Relaxed structures from a DFT study of Cl on C's site next to a vacancy of Si in SiC (P63mc); 4H polytype, on the Si site with 4 C at 1.88 to 1.89 Å and the C site with 4 Si at 1.88 to 1.90 Å

They can include metastable forms, forms that only their symmetry keeps from distorting, and reference structures, such as a clean host or a free molecule. Many lattices were held, and may come from another functional. Learned potentials proposed many of the starting structures, and made any amorphous part.

A supercell with the defect (79 C, 1 Cl and 79 Si atoms, charge -1), relaxed in r2SCAN:
159
Lattice="-6.1558 10.6622 0 7.6948 -2.6655 -10.0772 -12.3116 -5.3311 0" pbc="T T T"
Si -1.547 -2.671 -10.073
Si 1.525 -2.647 -10.075
Si 4.616 -2.641 -10.073
Si 0.013 -0.021 -10.074
Si 1.566 2.658 -10.071
Si 0.007 5.333 -10.059
Si -1.354 2.528 -9.978
Si -3.103 5.558 -9.979
C -6.155 -5.33 -8.197
C -3.074 -5.331 -8.193
C -7.696 -2.663 -8.193
C -4.614 -2.662 -8.192
C -1.534 -2.662 -8.183
C 1.536 -2.664 -8.186
C 4.616 -2.664 -8.189
C -9.23 0.002 -8.195
C -6.149 0.008 -8.198
C -3.074 0.001 -8.187
C 0.001 -0.001 -8.185
C 3.075 0.001 -8.191
C -10.773 2.662 -8.192
C -7.685 2.668 -8.199
C -1.528 2.66 -8.161
C 1.543 2.665 -8.185
C -6.154 5.333 -8.187
C -3.077 5.341 -8.163
C 0.002 5.331 -8.182
C -4.595 2.677 -8.023
Si -4.612 -6.221 -7.573
Si -3.077 -3.553 -7.572
Si -0.006 -3.566 -7.558
Si -6.154 -3.547 -7.574
Si -7.677 -0.874 -7.573
Si -4.619 -0.873 -7.572
Si -1.552 -0.886 -7.558
Si 1.537 -0.889 -7.553
Si 4.617 -0.883 -7.566
Si -9.212 1.784 -7.571
Si -6.107 1.805 -7.59
Si 3.087 1.78 -7.555
Si -7.683 4.432 -7.573
Si -4.637 4.397 -7.551
Si 1.552 4.447 -7.553
Si 0.006 7.113 -7.553
Si -3.127 1.782 -7.549
Si 0.019 1.766 -7.53
Si -1.532 4.446 -7.543
Si -3.082 7.127 -7.534
C -7.705 -6.224 -5.682
C -9.232 -3.555 -5.665
C -6.158 -3.554 -5.681
C -3.079 -3.554 -5.669
C -10.774 -0.888 -5.661
C -7.696 -0.887 -5.676
C -4.617 -0.88 -5.664
C -1.538 -0.892 -5.657
C 1.534 -0.89 -5.666
C -12.314 1.777 -5.664
C -9.234 1.775 -5.675
C -6.173 1.768 -5.655
C -10.775 4.44 -5.68
C -7.689 4.439 -5.665
C -1.543 4.441 -5.656
C -6.16 7.11 -5.658
C -3.081 7.113 -5.657
C -3.05 1.762 -5.636
C 0.008 1.776 -5.648
C -4.618 4.473 -5.637
Si -6.172 -5.34 -5.072
Si -4.623 -2.654 -5.079
Si -4.617 2.665 -5.078
Si -9.227 5.321 -5.079
Si -10.763 -2.664 -5.027
Si -7.693 -2.657 -5.047
Si -1.538 -2.666 -5.043
Si -12.312 0.002 -5.03
Si -9.229 0.003 -5.042
Si -6.164 0.01 -5.045
Si -3.072 0.002 -5.034
Si 0 -0.004 -5.031
Si 3.074 -0.002 -5.038
Si -10.765 2.662 -5.046
Si -7.691 2.655 -5.045
Si -1.539 2.658 -5.025
Si -6.151 5.334 -5.034
Si -3.086 5.335 -5.025
Si -4.622 7.998 -5.033
Si -1.542 7.999 -5.034
C -9.24 -5.34 -3.172
C -7.689 -2.656 -3.172
C -4.623 -2.665 -3.157
C -9.233 0 -3.153
C -13.861 2.665 -3.169
C -10.761 2.664 -3.172
C -4.615 2.665 -3.16
C -12.342 5.312 -3.194
C -9.235 5.324 -3.159
C -10.767 -2.667 -3.143
C -12.31 0.004 -3.145
C -6.155 -0.002 -3.149
C -3.082 -0.01 -3.14
C -0.002 -0.003 -3.146
C -7.695 2.667 -3.149
C -1.534 2.667 -3.139
C -6.166 5.331 -3.14
C -3.075 5.332 -3.141
C -7.701 7.992 -3.143
C -4.623 7.994 -3.148
Si -10.811 6.195 -2.795
Si -10.762 -4.449 -2.505
Si -7.722 -4.43 -2.481
Si -12.305 -1.774 -2.511
Si -9.224 -1.779 -2.506
Si -6.175 -1.775 -2.529
Si -3.079 -1.78 -2.525
Si -13.849 0.899 -2.502
Si -10.769 0.895 -2.507
Si -7.698 0.885 -2.524
Si -4.62 0.892 -2.525
Si -1.538 0.887 -2.518
Si -12.313 3.522 -2.481
Si -9.239 3.535 -2.529
Si -6.152 3.548 -2.526
Si -15.382 3.558 -2.518
Si -3.08 3.553 -2.52
Si -7.697 6.218 -2.525
Si -4.616 6.219 -2.518
Si -6.154 8.884 -2.515
C -12.297 3.392 -0.706
C -13.982 6.31 -0.706
C -10.797 -4.455 -0.618
C -12.309 -1.777 -0.621
C -9.234 -1.751 -0.616
C -6.171 -1.762 -0.627
C -13.869 0.874 -0.616
C -10.75 0.874 -0.615
C -7.697 0.887 -0.626
C -4.623 0.889 -0.624
C -1.547 0.885 -0.624
C -9.225 3.531 -0.627
C -3.083 3.546 -0.625
C -15.388 3.555 -0.632
C -6.154 3.551 -0.624
C -7.703 6.218 -0.621
C -4.619 6.221 -0.624
C -9.237 8.876 -0.622
C -6.165 8.878 -0.622
Cl -11.05 6.055 -0.511
Si -13.848 -2.661 -0.007
Si -10.764 -2.673 -0.01
Si -7.722 -2.718 -0.012
Si -12.312 0.011 -0.009
Si -0.001 0.001 -0.001
Si -16.911 2.676 -0.005
Si -13.804 2.701 -0.025
Si -10.829 2.666 -0.012
Si -4.614 2.666 -0.001
Si -3.073 5.327 -0.004
Si -15.335 5.353 -0.026
